Relaxed point defects in Cu2Al2Te3Se (C2)

Each is one defect in a periodic cell, named by the atoms that it adds and removes. Nearby atoms may have rearranged, and its site needn't be the most stable one. Unless it was free, the lattice is the bulk crystal's, which may come from another functional.

Al in place of one Te atom (Al13Cu12Se6Te17, charge -1), loosely relaxed in r2SCAN+rVV10:
48
Lattice="3.9038 -8.8529 5.2976 3.9038 8.8529 5.2976 -5.2689 0 10.5766" pbc="T T T"
Te 1.257 -1.554 3.987
Te 1.31 4.277 4.024
Cu -0.708 -0.023 4.583
Te 3.901 1.384 5.296
Te 3.902 7.306 5.296
Cu 2.168 -2.775 6.039
Cu 1.999 2.946 6.078
Te 0.219 -4.468 6.541
Te 0.012 1.399 6.591
Al 4.302 -5.967 7.183
Al 4.455 5.707 7.309
Al 4.495 -0.133 7.362
Se 2.573 -7.539 7.98
Se 2.611 -1.515 8.023
Se 2.536 4.349 7.979
Al 0.738 -6.102 8.544
Al 0.712 -0.126 8.596
Al 0.6 5.712 8.582
Te -1.342 -1.588 9.301
Te 5.217 1.412 9.317
Cu 3.25 -3.028 9.839
Cu -3.306 -0.02 9.821
Cu 3.266 2.983 9.856
Te 1.267 -4.521 10.586
Te 1.267 1.513 10.581
Te 1.27 7.275 10.584
Cu -0.711 -3.026 11.331
Cu 5.843 -0.021 11.345
Cu -0.733 2.98 11.309
Te -2.694 1.418 11.849
Te 3.877 -1.585 11.866
Al 1.793 -6.103 12.628
Al 1.824 -0.12 12.567
Al 1.93 5.711 12.586
Se -0.07 -1.506 13.142
Se -0.043 -7.536 13.191
Se -0.003 4.347 13.187
Al -1.959 -0.128 13.8
Al -1.922 5.71 13.854
Al -1.783 -5.97 13.988
Te 2.311 -4.466 14.631
Te 2.524 1.398 14.577
Cu 0.358 -2.773 15.13
Cu 0.538 2.948 15.09
Al -1.362 -4.328 15.868
Cu 3.256 -0.02 16.584
Te 1.227 4.278 17.145
Te 1.289 -1.548 17.176

Al in place of one Te atom (Al13Cu12Se6Te17, charge -3), relaxed in r2SCAN+rVV10:
48
Lattice="3.9038 -8.8529 5.2976 3.9038 8.8529 5.2976 -5.2689 0 10.5766" pbc="T T T"
Te 1.22 -1.551 4.014
Te 1.26 4.265 3.993
Cu -0.737 0.024 4.519
Te 3.902 1.334 5.295
Te 3.903 7.345 5.296
Cu 2.006 2.941 6.035
Cu 1.993 -2.954 6.054
Te 0.009 1.396 6.571
Al 4.321 -5.855 6.96
Al 4.539 5.74 7.288
Al 4.462 -0.21 7.363
Se 2.581 -7.439 7.931
Se 2.651 4.344 7.915
Se 2.534 -1.564 7.973
Al 0.715 -6.075 8.522
Al 0.697 -0.136 8.587
Al 0.723 5.674 8.555
Te -1.365 -1.587 9.291
Te 5.206 1.379 9.268
Te -1.39 4.357 9.324
Cu 3.24 -2.997 9.83
Cu -3.293 0.024 9.822
Cu 3.265 2.941 9.81
Te 1.267 -4.513 10.584
Te 1.269 1.49 10.583
Te 1.266 7.286 10.583
Cu -0.704 -2.999 11.336
Cu 5.831 0.02 11.348
Cu -0.729 2.932 11.362
Te 3.901 -1.589 11.878
Te -2.674 1.378 11.907
Te 3.922 4.363 11.851
Al 1.818 -6.076 12.645
Al 1.837 -0.138 12.576
Al 1.806 5.679 12.613
Se -0.048 -7.443 13.235
Se 0.002 -1.566 13.193
Se -0.118 4.345 13.251
Al -1.929 -0.216 13.807
Al -2.008 5.739 13.88
Al -1.79 -5.857 14.202
Te 2.526 1.393 14.593
Cu 0.547 -2.944 15.114
Cu 0.53 2.94 15.128
Al -1.364 -4.09 15.868
Cu 3.273 0.021 16.644
Te 1.314 -1.547 17.158
Te 1.272 4.265 17.171

Al in place of one Te atom (Al13Cu12Se6Te17, charge -2, atomic moments summing to 0.4 μB), loosely relaxed in r2SCAN+rVV10:
48
Lattice="3.9038 -8.8529 5.2976 3.9038 8.8529 5.2976 -5.2689 0 10.5766" pbc="T T T"
Te 1.243 -1.553 4.001
Te 1.287 4.272 4.017
Cu -0.72 -0.005 4.552
Te 3.901 1.359 5.295
Te 3.903 7.323 5.294
Cu 2.067 -2.862 6.056
Cu 2.002 2.941 6.063
Te 0.106 -4.477 6.553
Te 0.012 1.392 6.58
Al 4.305 -5.913 7.087
Al 4.5 5.724 7.299
Al 4.482 -0.165 7.364
Se 2.599 4.347 7.949
Se 2.572 -7.49 7.963
Se 2.576 -1.533 8
Al 0.72 -6.088 8.536
Al 0.703 -0.134 8.591
Al 0.666 5.691 8.566
Te -1.358 -1.586 9.297
Te 5.216 1.4 9.298
Cu 3.245 -3.011 9.834
Cu -3.304 0.004 9.821
Cu 3.263 2.958 9.835
Te 1.268 -4.515 10.583
Te 1.267 1.496 10.583
Te 1.269 7.277 10.583
Cu -0.707 -3.011 11.332
Cu 5.842 0 11.347
Cu -0.729 2.955 11.334
Te 3.892 -1.586 11.87
Te -2.687 1.402 11.874
Al 1.812 -6.088 12.633
Al 1.833 -0.132 12.572
Al 1.863 5.693 12.602
Se -0.04 -7.49 13.206
Se -0.038 -1.53 13.163
Se -0.065 4.346 13.219
Al -1.947 -0.166 13.803
Al -1.968 5.726 13.865
Al -1.778 -5.916 14.082
Te 2.422 -4.477 14.619
Te 2.523 1.391 14.586
Cu 0.465 -2.853 15.111
Cu 0.535 2.942 15.106
Al -1.363 -4.214 15.869
Cu 3.262 -0.005 16.614
Te 1.296 -1.546 17.167
Te 1.25 4.273 17.151

Al in place of one Cu atom (Al13Cu11Se6Te18, charge +2), loosely relaxed in r2SCAN+rVV10:
48
Lattice="3.9038 -8.8529 5.2976 3.9038 8.8529 5.2976 -5.2689 0 10.5766" pbc="T T T"
Te 1.309 -1.606 3.987
Te 1.266 4.37 4.025
Al -0.687 -0.02 4.549
Te 3.895 -4.473 5.3
Te 3.922 1.446 5.321
Cu 1.988 2.962 6.012
Cu 1.958 -2.967 6.08
Te 0.006 1.428 6.619
Al 4.426 5.69 7.241
Al 4.539 -6.008 7.32
Al 4.502 -0.152 7.334
Se 2.609 -1.557 7.918
Se 2.573 4.313 7.94
Se 2.588 -7.447 7.951
Al 0.676 5.71 8.458
Al 0.631 -6.027 8.601
Al 0.736 -0.223 8.609
Te -1.382 -1.546 9.317
Te 5.171 1.389 9.339
Te -1.372 4.345 9.304
Cu 3.205 -2.931 9.813
Cu -3.336 0.015 9.827
Cu 3.196 2.928 9.826
Te 1.261 -4.439 10.58
Te 1.256 1.424 10.577
Te 1.216 7.294 10.576
Cu -0.677 -2.923 11.349
Cu -0.658 2.964 11.332
Cu 5.878 -0.019 11.351
Te 3.893 -1.537 11.838
Te -2.617 1.403 11.842
Te 3.916 4.321 11.847
Al 1.752 -6.007 12.611
Al 1.813 -0.154 12.608
Al 1.875 5.706 12.672
Se -0.058 -7.457 13.241
Se -0.062 -1.553 13.244
Se -0.045 4.353 13.215
Al -1.872 -0.079 13.848
Al -1.922 5.757 13.837
Al -1.947 -6.061 13.854
Te 2.503 1.393 14.609
Cu 0.568 -2.947 15.124
Cu 0.572 2.992 15.122
Te -1.363 7.339 15.866
Cu 3.217 0.045 16.648
Te 1.29 -1.561 17.143
Te 1.284 4.355 17.163

One Cu vacancy (Al24Cu23Se12Te36, charge -1), relaxed in r2SCAN+rVV10:
95
Lattice="1.2694 8.8529 10.5859 -1.2694 8.8529 -10.5859 -13.0766 5.902 -0.0186" pbc="T T T"
Se -9.132 13.206 -7.951
Se -2.572 10.251 -7.898
Al -4.431 11.646 -7.351
Al -11.06 14.562 -7.329
Te -6.526 10.257 -6.573
Te -13.188 13.301 -6.569
Cu -8.501 11.802 -6.067
Te -3.807 7.35 -5.301
Te -10.458 10.295 -5.309
Te -3.911 13.225 -5.294
Te -10.451 16.178 -5.322
Cu -5.783 8.828 -4.564
Cu -12.403 11.857 -4.606
Cu -5.838 14.757 -4.539
Cu -12.438 17.655 -4.541
Te -1.314 10.153 -4.118
Te -1.272 4.361 -4.016
Te -7.79 7.311 -4.034
Te -7.808 13.202 -4.03
Al -3.375 5.764 -3.294
Al -9.875 8.709 -3.289
Al -3.283 11.618 -3.288
Al -9.894 14.604 -3.292
Se -5.21 10.255 -2.662
Se -11.776 13.212 -2.668
Se -11.776 19.088 -2.675
Se -5.221 16.156 -2.646
Al -0.593 8.743 -2.069
Al -0.571 2.814 -2.032
Al -7.111 5.749 -2.045
Al -7.089 11.652 -2.044
Al -0.569 14.598 -2.009
Al -7.108 17.552 -2.029
Te -2.636 7.291 -1.282
Te -9.173 10.257 -1.292
Te -2.649 13.193 -1.284
Te -9.184 16.145 -1.289
Cu -4.603 2.944 -0.753
Cu -11.151 5.909 -0.763
Cu -4.598 8.852 -0.77
Cu -11.136 11.82 -0.783
Cu -11.144 17.713 -0.771
Cu -4.597 14.765 -0.747
Te -6.546 7.331 -0.015
Te -13.069 10.291 -0.025
Te -0.007 10.28 -0.003
Te -6.537 13.23 -0.006
Te -0.008 16.18 0.012
Te -6.543 19.128 -0.001
Cu -8.487 8.852 0.742
Cu -8.477 14.759 0.746
Cu -8.481 20.664 0.745
Cu -1.939 5.908 0.751
Cu -1.942 11.812 0.754
Cu -1.932 17.741 0.792
Te -3.909 4.355 1.267
Te -10.446 7.302 1.268
Te -3.904 10.244 1.267
Te -10.441 13.201 1.262
Te -3.889 16.144 1.286
Te -10.449 19.107 1.262
Al -5.983 5.752 2.015
Al -12.555 8.687 2.001
Al -5.973 11.654 2.026
Al -12.517 14.61 2.006
Al -5.957 17.554 2.031
Al -12.496 20.542 2.067
Se -7.859 10.251 2.633
Se -1.317 13.209 2.643
Se -7.854 16.157 2.639
Se -1.315 7.298 2.651
Al -9.738 17.564 3.25
Al -3.201 8.701 3.262
Al -9.752 11.644 3.254
Al -3.183 14.625 3.319
Te -5.275 7.298 4.011
Te -11.814 10.233 3.999
Te -5.273 13.199 4.014
Te -11.811 16.151 4.004
Cu -0.698 5.891 4.539
Cu -7.244 8.848 4.524
Cu -0.696 11.816 4.541
Cu -7.234 14.759 4.533
Te -2.634 10.28 5.292
Te -9.174 13.228 5.281
Cu -4.58 11.799 6.045
Cu -11.112 14.755 6.039
Te 0.004 7.29 6.572
Te -6.543 10.241 6.56
Al -2.064 8.704 7.324
Al -8.623 11.642 7.31
Se -3.963 13.187 7.945
Se -10.49 16.161 7.926
Te -1.365 10.248 9.316
Te -7.919 13.201 9.294
